Relaxed structures from a DFT study of these cases:
- solid Cr(C8H10)(CO)3 (C8H10 has SMILES Cc1cccc(C)c1); molecular crystal, 2 formula units per primitive cell
- gaseous Cr(C8H10)(CO)3 (C8H10 has SMILES Cc1cccc(C)c1); 2 formula units per primitive cell

They can include metastable forms, forms that only their symmetry keeps from distorting, and reference structures, such as a clean host or a free molecule. Many lattices were held, and may come from another functional.

The crystal (Cr(C8H10)(CO)3), relaxed in rev-vdW-DF2 with the lattice free:
{"group": "P2_1/m", "cell": {"a": 6.057, "b": 12.752, "c": 6.748, "beta": 99.48}, "sites": [["C", "2e", 0.1268, 0.75, 0.733], ["C", "2e", 0.2151, 0.25, 0.8318], ["C", "2e", 0.2351, 0.75, 0.3526], ["C", "4f", 0.1046, 0.1527, 0.7848], ["C", "4f", 0.124, 0.6535, 0.3065], ["C", "4f", 0.2263, 0.051, 0.8334], ["C", "4f", 0.2368, 0.1523, 0.4036], ["Cr", "2e", 0.0675, 0.25, 0.5042], ["H", "2e", 0.3917, 0.25, 0.9002], ["H", "2e", 0.4086, 0.75, 0.4285], ["H", "4f", 0.1615, 0.5111, 0.726], ["H", "4f", 0.2049, 0.0249, 0.9849], ["H", "4f", 0.2116, 0.58, 0.3479], ["H", "4f", 0.4068, 0.0596, 0.8334], ["O", "2e", 0.2555, 0.75, 0.8836], ["O", "4f", 0.3522, 0.0907, 0.3397]]}

A free molecule (11 C, 1 Cr, 10 H and 3 O atoms), relaxed in rev-vdW-DF2:
25
pbc="F F F"
H 2.448 -2.071 1.696
H 2.971 -1.107 0.292
H 2.109 -2.647 0.045
H -0.463 2.8 2.258
H 0.486 3.05 0.772
H -1.294 3.047 0.703
H -2.529 -1.563 0.445
H -0.357 -2.801 0.39
H -2.575 0.909 0.819
H 1.757 0.935 0.998
O 1.846 -1.038 -2.751
O -0.299 2.55 -2.336
O -2.33 -1.054 -2.932
C 0.994 -0.664 -2.038
C -0.309 1.516 -1.787
C -1.548 -0.677 -2.146
C 2.168 -1.751 0.678
C -0.421 2.581 1.179
C -1.596 -1.024 0.612
C -0.369 -1.728 0.584
C -1.625 0.374 0.827
C 0.819 0.382 0.925
C 0.856 -1.022 0.718
C -0.41 1.095 0.963
Cr -0.329 -0.091 -0.912

A free molecule (11 C, 1 Cr, 10 H and 3 O atoms), relaxed in rev-vdW-DF2:
25
pbc="F F F"
H 2.054 -2.697 0.121
H 2.457 -2.033 1.724
H 2.95 -1.162 0.252
H -0.389 2.892 2.159
H 0.565 3.066 0.664
H -1.215 3.094 0.595
H -2.548 -1.496 0.553
H -0.4 -2.778 0.5
H -2.54 0.987 0.836
H 1.795 0.937 0.925
O 1.897 -0.933 -2.719
O -0.557 2.455 -2.434
O -2.277 -1.34 -2.85
C 1.017 -0.612 -2.015
C -0.475 1.447 -1.841
C -1.521 -0.861 -2.095
C 2.149 -1.767 0.699
C -0.35 2.63 1.088
C -1.602 -0.97 0.682
C -0.387 -1.699 0.653
C -1.6 0.433 0.844
C 0.844 0.401 0.893
C 0.851 -1.014 0.738
C -0.367 1.137 0.928
Cr -0.348 -0.117 -0.901

A free molecule (11 C, 1 Cr, 10 H and 3 O atoms), relaxed in rev-vdW-DF2:
25
pbc="F F F"
H -1.296 1.806 2.874
H 0.005 0.616 3.134
H -1.677 0.068 2.922
H 2.198 2.395 -1.596
H 2.916 0.998 -0.758
H 2.265 0.81 -2.406
H -2.405 0.016 -1.809
H -2.769 0.129 0.659
H -0.166 0.559 -2.79
H 1.379 1.265 1.197
O -0.524 -2.72 2.194
O 2.677 -2.065 -0.441
O -1.081 -3.187 -1.938
C -0.355 -2.036 1.258
C 1.59 -1.639 -0.344
C -0.696 -2.318 -1.254
C -0.932 0.805 2.591
C 2.11 1.308 -1.439
C -1.592 0.335 -1.156
C -1.8 0.4 0.237
C -0.324 0.644 -1.714
C 0.539 1.039 0.538
C -0.722 0.74 1.105
C 0.759 0.983 -0.87
Cr -0.099 -0.95 -0.192
